Relaxed surfaces of RbSbTeO6 (P-31c)

Miller indices refer to the conventional cell with roughly a = 5.3 Å, c = 12.8 Å. A slab's termination, or an adsorbate's site, needn't be the most stable one. Unless it was free, the lattice is the bulk crystal's, which may come from another functional.

A (0001) slab (24 O, 4 Rb, 4 Sb and 4 Te atoms), relaxed in r2SCAN:
36
Lattice="5.2545 0 0 0 9.1011 0 0 0 28.6604" pbc="T T F"
Rb 0.017 9.089 8.277
O 2.054 0.028 10.027
O 4.214 1.713 10.047
O 1.635 2.74 10.009
O 4.632 4.597 10.046
O 1.571 6.32 10.025
O 4.279 7.354 10.063
Te 2.621 1.526 11.147
Sb 0.004 3.048 11.121
Te 0.007 6.057 11.136
Sb 2.624 7.57 11.164
O 3.216 0.042 12.249
O 1.034 1.734 12.24
O 3.607 2.789 12.231
O 0.63 4.584 12.238
O 3.68 6.276 12.251
O 0.974 7.326 12.259
Rb 5.249 0.006 14.33
Rb 2.632 4.545 14.331
O 4.275 1.761 16.429
O 1.593 2.816 16.421
O 4.666 4.508 16.411
O 1.653 6.326 16.402
O 4.202 7.376 16.41
O 1.997 9.068 16.422
Sb 2.624 1.503 17.54
Te 0.006 3.024 17.514
Sb 0.003 6.081 17.496
Te 2.62 7.594 17.524
O 3.667 2.838 18.614
O 0.573 4.522 18.634
O 3.603 6.298 18.597
O 1.056 7.332 18.635
O 3.25 9.055 18.614
O 0.992 1.81 18.652
Rb 2.61 4.563 20.383

A (10-12) slab (36 O, 6 Rb, 6 Sb and 6 Te atoms), relaxed in r2SCAN:
54
Lattice="5.2545 0 0 0 15.6735 0 0 0 25.7956" pbc="T T F"
O 2.791 8.55 7.644
O 0.284 0.897 7.878
O 4.156 6.102 8.187
O 1.644 13.911 8.262
O 1.604 5.518 8.822
Te 2.622 7.154 8.751
Sb 0.044 15.026 8.822
Rb 2.611 2.557 8.884
Rb 5.246 10.561 9.041
O 4.244 13.324 8.955
O 1.015 7.828 9.63
O 3.581 15.627 9.711
Sb 5.232 6.142 9.853
Te 2.648 13.955 9.899
O 4.615 4.331 10.405
O 3.627 7.272 10.363
O 2.086 12.143 10.376
O 1.074 14.932 10.5
O 0.605 6.054 11.738
O 3.287 13.874 11.737
O 1.569 3.315 11.763
O 4.311 11.06 11.849
Te 5.231 4.292 12.266
Sb 2.655 12.087 12.308
O 4.253 2.665 12.629
O 1.608 10.43 12.708
Rb 2.627 7.746 12.898
Rb 0 15.583 12.898
O 3.647 5.063 13.087
O 1.001 12.828 13.166
Sb 2.599 3.406 13.488
Te 0.023 11.201 13.53
O 0.944 4.433 13.947
O 3.686 12.178 14.033
O 1.968 1.619 14.058
O 4.65 9.438 14.057
O 4.181 0.561 15.295
O 3.169 3.349 15.42
O 1.628 8.221 15.432
O 0.639 11.162 15.39
Te 2.607 1.538 15.897
Sb 0.023 9.35 15.943
O 1.673 15.539 16.084
O 4.239 7.664 16.165
O 1.011 2.169 16.841
Rb 0.008 4.932 16.755
Rb 2.643 12.936 16.912
Sb 5.211 0.467 16.974
Te 2.632 8.338 17.045
O 3.651 9.975 16.973
O 3.61 1.582 17.534
O 1.098 9.391 17.608
O 4.97 14.596 17.918
O 2.464 6.943 18.151

A (10-10) slab (36 O, 6 Rb, 6 Sb and 6 Te atoms), relaxed in r2SCAN:
54
Lattice="5.2545 0 0 0 12.7604 0 0 0 29.6273" pbc="T T F"
Rb 2.566 6.208 7.744
O 5.106 8.577 7.816
O 0.209 4.431 7.916
Te 0.018 9.101 9.519
Sb 5.238 3.698 9.577
O 3.738 10.292 9.628
O 1.587 2.469 9.722
O 1.635 8.063 9.851
O 3.516 4.69 9.954
O 1.034 10.424 10.486
O 4.186 2.365 10.635
O 4.282 8.125 10.818
O 1.011 4.562 11.02
Sb 2.662 9.332 10.985
Te 2.589 3.417 11.057
Rb 5.242 0.039 12.188
O 2.037 2.187 12.468
O 3.249 10.547 12.457
O 3.241 4.384 12.62
O 2.013 8.372 12.604
Rb 5.251 6.37 12.816
Te 2.626 9.543 14.019
Sb 2.632 3.213 14.092
O 1.039 10.642 14.16
O 4.285 2.109 14.291
O 4.205 8.449 14.289
O 0.988 4.317 14.415
O 3.615 10.697 15.212
O 1.578 2.068 15.339
O 1.658 8.489 15.336
O 3.667 4.262 15.467
Sb 0.005 9.594 15.536
Te 5.254 3.163 15.608
Rb 2.623 12.751 16.811
O 4.64 1.992 17.023
O 0.614 10.764 17.007
O 0.621 4.167 17.17
O 4.664 8.568 17.159
Rb 2.615 6.419 17.44
Sb 0.035 2.952 18.642
Te 5.217 9.797 18.57
O 3.638 10.942 18.607
O 1.655 1.745 18.809
O 1.558 8.745 18.993
O 3.661 4.044 19.141
O 0.889 11.07 19.674
O 4.262 1.682 19.776
O 4.214 8.849 19.905
O 1.111 3.911 19.999
Te 2.646 2.721 20.109
Sb 2.611 10.079 20.05
O 2.837 10.811 21.712
O 2.478 2.197 21.812
Rb 5.193 12.588 21.883

A (10-13) slab (48 O, 8 Rb, 8 Sb and 8 Te atoms), relaxed in r2SCAN with the first 27 atoms held:
72
Lattice="5.2545 0 0 2.6273 18.6868 0 0 0 29.0787" pbc="T T F"
O 4.212 4.518 12.585
Te 5.255 15.324 12.727
O 6.232 17.002 12.668
O 4.648 13.491 12.931
Rb 2.627 1.032 12.986
O 3.234 7.26 13.04
Te 2.627 5.427 13.245
O 1.65 3.75 13.303
O 3.67 16.234 13.386
O 1.043 6.024 14.196
O 6.904 12.171 14.165
Sb 5.255 4.319 14.28
O 4.648 2.43 14.537
Rb 5.255 8.714 14.539
O 5.861 14.997 14.542
Sb 5.255 13.108 14.798
O 3.605 5.256 14.914
O 4.212 11.404 14.883
O 1.584 1.193 15.693
Te 2.627 12 15.834
O 3.605 13.677 15.776
O 2.02 10.167 16.039
O 0.607 3.936 16.147
Rb 2.627 16.395 16.093
O 4.277 0.426 16.41
Te 5.255 2.103 16.352
O 6.297 12.909 16.493
O 4.224 0.285 8.062
O 2.911 2.997 8.142
Rb 5.208 15.793 8.476
O 4.203 18.322 8.608
Sb 2.64 1.327 8.813
O 5.413 10.443 9.414
O 1.554 7.96 9.556
Te 5.242 0.066 9.679
O 0.917 1.744 9.785
Rb 5.144 4.444 9.756
O 7.355 16.863 9.787
O 4.25 7.274 10.064
Te 5.272 8.889 10.293
O 3.662 0.9 10.446
O 4.272 15.504 11.042
Sb 2.625 7.688 11.21
O 3.673 9.387 11.285
O 2.027 5.806 11.395
O 3.263 18.316 11.449
Rb 2.569 11.989 11.572
O 6.826 14.748 11.708
Sb 2.631 16.45 11.708
O 6.285 8.752 11.898
O 4.295 8.76 17.132
O 3.659 2.699 17.282
Sb 2.616 0.974 17.42
O 4.561 17.804 17.514
O 3.269 11.625 17.638
O 1.649 8.036 17.751
Sb 2.679 9.737 17.875
O 0.994 1.995 18.006
Rb 2.311 5.06 18.198
O 6.741 16.444 18.487
Te 5.294 8.528 18.739
O 6.31 10.143 19.004
O 4.219 15.623 19.032
O 3.168 0.444 19.247
Te 5.172 17.287 19.304
O 3.76 9.449 19.505
O 5.136 6.945 19.557
Rb 5.076 13.057 19.9
Sb 2.534 16.012 20.101
O 3.588 17.67 20.362
O 2.392 14.289 20.723
O 6.146 16.853 20.899

A (2-1-12) slab (60 O, 10 Rb, 10 Sb and 10 Te atoms), relaxed in r2SCAN:
90
Lattice="9.1011 0 0 0 13.7999 0 0 0 28.0468" pbc="T T F"
Rb 9.075 6.689 7.551
O 7.202 8.72 7.607
O 1.974 8.796 7.708
O 2.401 3.183 8.091
O 6.806 3.431 8.071
O 4.504 7.609 8.295
O 0.071 1.517 8.402
Sb 6.091 8.604 9.039
Te 3.056 8.583 9.11
Sb 7.611 2.397 9.332
Te 1.523 2.318 9.384
Rb 4.589 4.767 9.516
O 4.527 9.74 9.635
O 1.857 0.613 10.206
O 0.082 3.275 10.223
O 2.712 7.054 10.197
O 7.358 0.662 10.279
O 6.329 7.095 10.29
Rb 0.002 11.981 10.279
O 1.952 9.45 10.478
O 7.232 9.449 10.502
O 4.645 0.542 10.63
O 9.046 7.131 10.569
O 2.721 2.896 10.828
O 6.378 2.899 10.873
Sb 1.499 7.847 11.608
Te 7.558 7.869 11.588
Sb 3.105 1.166 11.718
Te 6.117 1.187 11.705
O 9.049 8.716 12.511
Rb 4.576 10.856 12.541
O 2.828 13.216 12.645
O 6.344 13.255 12.566
O 1.723 6.226 12.736
O 7.415 6.271 12.67
O 4.643 1.827 12.799
Rb 0.017 3.96 12.934
O 6.289 8.506 12.905
O 4.508 6.074 13.021
O 2.833 8.469 12.956
O 0.084 13.064 12.963
O 1.759 1.644 13.122
O 7.4 1.681 13.08
Te 3.044 6.849 14.023
Sb 6.055 6.849 14.023
Te 1.559 13.749 14.023
Sb 7.629 13.749 14.023
O 1.759 12.053 14.925
O 4.508 7.623 15.026
O 7.4 12.016 14.967
O 0.084 0.633 15.084
O 2.833 5.228 15.091
O 6.289 5.192 15.141
Rb 0.017 9.737 15.113
O 4.643 11.871 15.248
O 1.723 7.472 15.311
O 2.828 0.482 15.401
O 7.415 7.426 15.377
O 6.344 0.442 15.481
Rb 4.576 2.842 15.506
O 9.049 4.981 15.536
Sb 3.105 12.532 16.329
Te 6.117 12.51 16.342
Sb 1.499 5.851 16.439
Te 7.558 5.829 16.458
O 2.721 10.802 17.219
O 6.378 10.798 17.173
O 4.645 13.155 17.417
O 7.232 4.249 17.544
O 9.046 6.567 17.478
O 1.952 4.248 17.569
Rb 0.002 1.716 17.768
O 2.712 6.643 17.849
O 6.329 6.602 17.757
O 0.082 10.422 17.824
O 7.358 13.036 17.768
O 1.857 13.084 17.841
O 4.527 3.958 18.412
Rb 4.589 8.93 18.531
Sb 7.611 11.301 18.715
Te 1.523 11.379 18.662
Te 3.056 5.114 18.937
Sb 6.091 5.093 19.008
O 0.071 12.18 19.645
O 4.504 6.088 19.752
O 6.806 10.266 19.976
O 2.401 10.514 19.956
O 1.974 4.901 20.339
O 7.202 4.977 20.439
Rb 9.075 7.009 20.496

A (21-32) slab (84 O, 14 Rb, 14 Sb and 14 Te atoms), relaxed in r2SCAN:
126
Lattice="13.7999 0 0 -4.0015 13.3139 0 0 0 28.2968" pbc="T T F"
O 8.233 6.455 7.816
O -0.856 13.149 7.861
O 10.093 1.544 8.617
O 1.375 8.379 8.605
O 11.041 4.913 8.936
Rb 0.968 1.28 9.039
O 2.178 11.591 9.003
Te 9.35 5.887 9.086
Sb 0.393 12.599 9.058
Rb 5.87 7.868 9.165
O 7.815 11.351 9.166
O 5.451 0.982 9.408
O 8.699 4.104 9.378
O 2.506 4.688 9.355
O 10.402 7.509 9.363
O -0.138 10.688 9.394
Sb 10.43 3.079 9.522
Te 1.578 9.847 9.596
Rb 0.058 6.127 10.208
O 12.31 2.704 10.284
O 3.405 9.472 10.272
Rb 4.707 12.939 10.27
Te 8.708 10.89 10.64
Sb 3.673 4.189 10.663
O 8.041 9.053 10.73
O 3.115 2.248 10.763
O 8.737 6.347 10.845
O 10.372 9.974 10.918
O 5.4 3.266 10.998
O 4.668 5.958 11.013
O 9.634 12.582 10.982
O -0.021 12.975 10.959
Sb 9.73 8.067 11.145
Te 4.81 1.406 11.171
O 10.116 3.093 11.471
O 1.189 9.678 11.457
O 6.494 0.872 11.982
O 11.406 7.465 12.03
O 11.21 0.702 12.14
Te 11.846 2.547 12.157
O 2.357 7.284 12.195
Sb 2.983 9.185 12.211
O 7.913 11.297 12.324
O -1.204 4.293 12.528
Rb 7.766 4.293 12.479
O 3.076 4.649 12.488
Rb -1.094 10.998 12.542
O 3.72 10.996 12.62
O -0.305 1.631 12.658
O 4.654 8.191 12.687
Te 3.963 6.362 12.76
Sb 8.837 13.057 12.752
O 4.277 1.396 13.045
O 9.191 8.044 13.07
O 5.569 5.703 13.637
O -3.362 12.311 13.685
Sb 5.933 0.746 13.915
O 11.143 2.803 13.949
O 10.187 5.553 13.855
Te 10.814 7.386 13.891
O 1.34 12.147 13.879
O 2.257 9.521 14.04
Rb 2.001 2.675 14.148
Rb 6.9 9.332 14.148
O 6.659 2.547 14.348
O -2.257 9.143 14.256
Sb 11.868 4.604 14.381
O -1.34 6.517 14.418
Te 2.986 11.278 14.405
O 3.613 13.112 14.442
O 3.362 6.353 14.612
O 8.231 12.961 14.66
O 4.609 10.621 15.227
O -0.276 3.954 15.252
Sb 4.963 5.607 15.545
Te 9.837 12.302 15.537
O 4.307 3.719 15.639
O 9.146 10.473 15.61
O 10.08 7.668 15.676
O 0.926 0.701 15.808
O 5.206 1.057 15.769
Rb 10.036 1.057 15.818
Rb 1.094 7.666 15.755
O 5.887 7.368 15.973
Te 5.956 2.804 16.139
Sb 10.817 9.479 16.086
O -2.357 11.38 16.102
O 6.592 4.648 16.157
O 11.307 4.478 16.315
O 2.394 11.199 16.267
O 7.685 2.257 16.826
O -1.189 8.987 16.84
Te -0.809 3.945 17.125
Sb 4.07 10.597 17.152
O 12.401 2.085 17.299
O 0.021 5.689 17.338
O 4.166 6.082 17.315
O 9.132 12.706 17.284
O 3.428 8.69 17.379
O 0.886 3.102 17.534
O 5.063 12.317 17.451
Sb 0.328 1.161 17.633
O 5.759 9.611 17.567
Te 5.092 7.774 17.656
O 5.492 2.646 18.013
Rb 9.093 5.725 18.027
O 10.394 9.192 18.025
Rb -0.058 12.537 18.088
Te -1.578 8.817 18.701
Sb 7.372 2.271 18.775
O 1.495 0.662 18.942
O 9.102 1.246 18.918
O 12.35 4.368 18.889
O 0.138 7.976 18.902
O 3.398 11.155 18.934
O 5.985 7.313 19.131
Rb 7.93 10.796 19.131
Sb -0.393 6.065 19.239
Te 4.45 12.778 19.211
Rb 3.034 4.071 19.257
O 11.622 7.073 19.294
O 6.761 0.438 19.361
O 7.709 3.806 19.679
O -1.375 10.285 19.692
O 0.856 5.515 20.435
O 5.567 12.209 20.481

A (11-22) slab (60 O, 10 Rb, 10 Sb and 10 Te atoms), relaxed in r2SCAN:
90
Lattice="9.1011 0 0 0 13.7999 0 0 0 28.0468" pbc="T T F"
O 1.884 1.642 8.241
O 7.147 1.827 8.2
Rb 0.103 5.815 8.16
O 2.434 8.082 8.402
O 6.617 8.333 8.374
O 4.575 3.824 8.874
O 9.071 10.467 8.929
Sb 3.022 2.58 9.296
Te 6.059 2.659 9.341
Sb 1.53 9.282 9.436
O 4.623 1.389 9.512
Te 7.581 9.352 9.485
Rb 0.043 13.635 9.642
O 1.899 4.257 9.697
O 7.152 4.275 9.667
O 2.668 10.915 9.724
O 6.491 10.94 9.7
O 9.022 8.098 9.764
Rb 4.542 6.769 9.975
O 6.404 2.423 11.201
O 2.783 2.488 11.252
O 7.214 9.179 11.345
O 0.066 2.729 11.411
O 1.781 9.248 11.385
O 4.479 9.511 11.517
Te 1.558 3.96 11.58
Sb 7.619 3.98 11.594
O 0.077 5.233 11.619
Te 2.992 10.754 11.63
Sb 6.019 10.778 11.642
O 4.464 12.024 11.66
O 1.699 12.137 12.037
O 2.84 5.332 12.06
O 6.278 5.361 12.126
O 7.366 12.173 12.107
Rb 4.551 0.917 12.791
Rb 9.093 7.864 12.988
O 1.71 3.59 13.478
O 7.385 3.605 13.539
O 2.83 10.461 13.547
O 6.258 10.481 13.606
O 4.609 3.697 13.857
O 9.034 10.594 13.918
Sb 3.059 4.951 14.023
Te 6.079 4.951 14.023
Sb 1.485 11.851 14.023
Te 7.561 11.851 14.023
O 9.034 13.107 14.129
O 4.609 6.204 14.19
O 6.258 13.22 14.44
O 7.385 6.296 14.508
O 2.83 13.24 14.5
O 1.71 6.312 14.569
Rb 9.093 2.037 15.058
Rb 4.551 8.984 15.256
O 6.278 4.54 15.92
O 7.366 11.528 15.94
O 2.84 4.569 15.987
O 1.699 11.564 16.01
O 0.077 4.668 16.427
O 4.464 11.677 16.387
Te 2.992 12.947 16.417
Sb 6.019 12.923 16.404
O 4.479 0.39 16.53
Te 1.558 5.941 16.467
Sb 7.619 5.921 16.453
O 0.066 7.173 16.635
O 1.781 0.653 16.661
O 7.214 0.722 16.702
O 2.783 7.413 16.795
O 6.404 7.478 16.846
Rb 4.542 3.132 18.072
O 9.022 1.803 18.283
O 1.899 5.644 18.349
O 2.668 12.786 18.323
O 6.491 12.761 18.346
O 7.152 5.626 18.38
Rb 0.043 10.066 18.405
O 4.623 8.512 18.535
Te 7.581 0.549 18.562
Sb 1.53 0.619 18.611
Te 6.059 7.242 18.706
Sb 3.022 7.321 18.751
O 9.071 13.234 19.117
O 4.575 6.077 19.173
O 2.434 1.819 19.645
O 6.617 1.568 19.673
O 7.147 8.074 19.846
O 1.884 8.259 19.806
Rb 0.103 4.086 19.887

A (11-20) slab (48 O, 8 Rb, 8 Sb and 8 Te atoms), relaxed in r2SCAN:
72
Lattice="9.1011 0 0 0 12.7604 0 0 0 25.8677" pbc="T T F"
O 1.861 2.298 7.667
O 7.117 2.471 7.704
O 7.24 8.679 7.667
O 1.984 8.852 7.704
Rb 9.074 0.345 8.503
Rb 0.028 6.725 8.503
O 4.587 1.614 8.749
O 4.514 7.995 8.749
Sb 2.991 2.82 8.986
Sb 6.11 9.201 8.986
Te 6.03 2.851 9.064
O 4.55 4.11 9.063
Te 3.071 9.232 9.064
O 4.552 10.49 9.063
O 1.866 4.217 9.983
O 7.112 4.217 9.975
O 1.989 10.598 9.975
O 7.235 10.597 9.983
O 6.402 1.897 10.678
O 2.699 8.277 10.678
O 2.747 1.973 10.755
O 6.354 8.353 10.755
O 0.045 2.147 10.962
O 9.056 8.527 10.962
Rb 4.571 6.212 11.367
Rb 4.53 12.592 11.367
Te 1.526 3.226 11.606
Sb 7.6 3.209 11.635
Sb 1.501 9.589 11.635
Te 7.575 9.606 11.606
O 0.046 4.361 12.175
O 9.055 10.741 12.175
O 6.198 4.211 12.629
O 2.863 4.255 12.556
O 2.904 10.591 12.629
O 6.238 10.635 12.556
O 1.647 2.169 13.239
O 7.454 8.55 13.239
O 7.414 2.126 13.312
O 1.687 8.506 13.312
O 4.596 2.019 13.692
O 4.505 8.4 13.692
Sb 3.05 3.172 14.233
Sb 6.051 9.552 14.233
Te 6.077 3.154 14.262
Te 3.024 9.535 14.262
Rb 0.02 0.169 14.5
Rb 9.081 6.549 14.5
O 4.596 4.234 14.906
O 4.505 10.614 14.906
O 7.297 4.407 15.112
O 1.804 10.787 15.112
O 1.852 4.483 15.19
O 7.249 10.864 15.19
O 2.562 2.163 15.893
O 6.417 2.163 15.885
O 2.684 8.544 15.885
O 6.54 8.543 15.893
O 9.1 2.27 16.805
Te 1.48 3.529 16.804
O 0.001 8.65 16.805
Te 7.622 9.909 16.804
Sb 7.541 3.56 16.882
Sb 1.56 9.94 16.882
O 0.036 4.766 17.118
O 9.065 11.146 17.118
Rb 4.523 6.035 17.365
Rb 4.578 12.415 17.365
O 2.567 3.909 18.164
O 6.412 4.082 18.201
O 6.534 10.289 18.164
O 2.69 10.462 18.201

A (11-23) slab (60 O, 10 Rb, 10 Sb and 10 Te atoms), relaxed in r2SCAN with the first 36 atoms held:
90
Lattice="9.1011 0 0 -4.5506 14.9984 0 0 0 26.8254" pbc="T T F"
Rb 0 0 11.303
O 2.782 2.643 11.609
O 6.281 2.609 11.554
O 0.038 5.352 11.799
O 0.038 2.838 11.925
Te 1.517 4.095 11.862
Sb 7.584 4.095 11.862
O 2.782 5.546 12.114
O 6.281 5.581 12.17
Rb 0 8.19 12.42
O -2.782 10.833 12.727
O 2.82 10.798 12.671
O -0.038 13.541 12.916
O -0.038 11.027 13.042
Te -1.517 12.284 12.979
Sb 1.517 12.284 12.979
O -2.782 13.736 13.232
O 2.82 13.77 13.287
Rb 4.551 1.381 13.538
O 1.731 3.989 13.789
O 7.333 4.024 13.845
O 4.588 6.732 14.034
Sb 3.034 5.475 14.097
Te 6.067 5.475 14.097
O 4.588 4.218 14.16
O -1.769 6.927 14.349
O 1.731 6.961 14.405
Rb 4.551 9.57 14.656
O -1.731 12.179 14.907
O 1.769 12.213 14.962
Sb -3.034 13.665 15.215
Te 3.034 13.665 15.215
O 4.513 14.922 15.152
O 4.513 12.408 15.278
O 6.319 0.118 15.467
O 2.82 0.153 15.522
O 6.621 8.113 7.775
O 2.49 7.825 7.896
Rb 0.059 5.467 8.091
O -0.002 10.284 8.105
O 7.014 1.693 8.541
O 1.958 1.401 8.674
Sb 1.556 9.149 8.732
Te -1.503 9.236 8.764
O 2.692 10.813 8.834
O -2.574 10.857 8.814
Rb -0.087 13.493 9.022
O 4.518 3.767 9.159
O -0.064 8.016 9.182
Sb 2.967 2.543 9.663
Te 6.016 2.649 9.669
O 4.591 1.363 9.933
O 1.762 4.164 9.916
O 7.197 4.203 9.866
Rb 4.523 6.771 9.942
O -1.878 9.265 10.629
O 4.486 12.139 10.625
O 1.794 9.352 10.67
Te 3.01 10.871 10.748
O 4.498 9.628 10.777
Sb -3.061 10.894 10.763
O 1.739 12.323 10.968
O -1.736 12.37 11.034
O 6.272 5.366 16.014
O 2.805 5.387 16.073
Sb -1.497 6.842 16.339
O 0.05 8.098 16.331
O 0.051 5.581 16.403
Te 1.536 6.849 16.351
O 2.773 8.334 16.467
O 6.387 8.431 16.502
Rb 0.048 2.67 16.612
O 4.522 1.376 17.118
O 2.787 13.6 17.144
O -2.617 13.559 17.195
Te 3.081 0.115 17.407
Sb 6.146 0.204 17.425
Rb -0.06 10.97 17.866
O 4.584 9.634 18.045
O 0.03 14.021 17.996
Rb 4.663 4.269 18.128
O 1.866 6.785 18.235
O 7.149 1.465 18.272
O -2.012 6.766 18.255
O 2.036 1.202 18.366
Te 6.02 8.408 18.389
Sb 2.984 8.484 18.439
O 4.539 7.304 19.002
O 1.877 9.602 19.336
O -2 9.408 19.387

A (21-33) slab (84 O, 14 Rb, 14 Sb and 14 Te atoms), relaxed in r2SCAN with the first 51 atoms held:
126
Lattice="13.7999 0 0 1.0004 13.8662 0 0 0 28.1923" pbc="T T F"
O 2.534 2.894 11.87
O 9.6 4.705 11.957
O 9.434 1.821 12.061
O 12.242 7.517 12.092
O 12.101 4.755 12.236
O 5.342 6.519 12.27
Sb 10.85 3.2 12.369
Rb 7.9 9.386 12.502
Sb 3.95 1.706 12.634
O 10.459 12.253 12.734
O 2.7 0.151 12.768
O 5.367 3.084 12.942
O 3.559 11.255 12.911
O 5.201 0.2 13.046
O 12.267 2.012 13.133
Te 4.951 12.586 13.166
Rb 1 4.906 13.299
Te 11.851 11.092 13.432
O 3.534 7.799 13.465
O 10.6 9.611 13.552
O 10.434 6.727 13.655
O 13.242 12.423 13.687
O 13.101 9.661 13.83
O 6.342 11.425 13.864
Sb 11.851 8.105 13.963
Rb 7.9 0.426 14.096
Sb 4.951 6.612 14.229
O 10.459 3.293 14.328
O 3.7 5.057 14.362
O 3.559 2.295 14.506
O 6.367 7.99 14.537
O 6.201 5.106 14.641
O 13.267 6.918 14.728
Te 4.951 3.625 14.761
Rb 2.001 9.812 14.893
Te 11.851 2.132 15.026
O 10.6 0.651 15.146
O 4.534 12.705 15.059
O 11.434 11.633 15.25
O 13.242 3.462 15.281
O 13.101 0.7 15.425
O 6.342 2.464 15.459
Sb 12.851 13.011 15.558
Rb 8.901 5.331 15.691
Sb 5.951 11.518 15.824
O 11.459 8.198 15.923
O 4.7 9.962 15.957
O 4.559 7.201 16.1
O 7.367 12.896 16.131
O 7.201 10.012 16.235
O 14.267 11.824 16.322
O 8.526 11.154 7.656
O 1.667 6.769 8.336
O 8.482 5.917 8.521
O 10.661 8.685 8.592
Te 9.471 10.21 8.838
O 2.129 1.512 9.045
O 8.907 2.06 8.975
O 11.074 11.332 8.962
Rb 6.928 13.301 9.233
Sb 9.479 7.203 9.315
O 8.247 8.806 9.283
O 4.035 4.239 9.38
Sb 2.698 5.817 9.484
Rb 13.63 8.551 9.617
O 1.557 4.202 9.818
O 4.294 7.031 9.77
O 2.958 11.58 9.783
O 11.162 6.218 9.932
Te 2.878 2.824 9.994
Te 9.831 1.27 10.28
Rb 6.897 4.498 10.33
O 12.081 13.664 10.371
O 11.284 2.525 10.533
O 9.573 13.643 10.483
O 9.246 10.883 10.622
O 4.41 1.766 10.669
Rb 1.269 13.742 10.689
Sb 10.816 12.12 10.762
Sb 3.871 10.654 11.058
O 2.642 9.049 11.207
O 9.367 7.332 11.291
O 5.155 9.168 11.345
O 2.517 6.308 11.403
O 5.391 12.017 11.375
O 12.245 10.956 11.527
Te 3.924 7.647 11.552
Te 10.848 6.19 11.826
Te 5.954 8.522 16.337
Te 12.89 7.064 16.616
Rb 1.892 1.124 16.711
O 4.55 3.751 16.677
O 14.307 8.413 16.749
O 11.441 2.698 16.845
O 11.668 5.553 16.891
O 7.423 7.387 16.924
O 14.181 5.677 16.966
Sb 12.959 4.055 17.127
Sb 5.994 2.601 17.418
O 7.569 3.829 17.605
O 12.431 12.976 17.56
O 7.231 1.07 17.731
Rb 9.973 10.081 17.669
O 5.509 12.171 17.674
O 4.713 1.052 17.781
Te 6.96 13.465 17.908
Te 13.958 11.918 18.19
Rb 3.013 5.817 18.324
O 5.626 8.535 18.252
O 1.515 10.538 18.322
O 13.973 3.162 18.352
O 12.601 7.673 18.441
Sb 14.178 8.901 18.645
O 12.848 10.462 18.801
Rb 9.901 1.43 18.874
Sb 7.298 7.508 18.884
O 8.531 5.92 18.964
O 5.708 3.373 19.226
O 14.743 13.137 19.232
O 7.74 12.703 19.32
Te 7.297 4.507 19.378
O 6.093 6.034 19.578
Rb 4.027 10.44 19.551
O 8.22 8.836 19.707
O 1.576 8.084 19.757
O 8.212 3.597 20.608
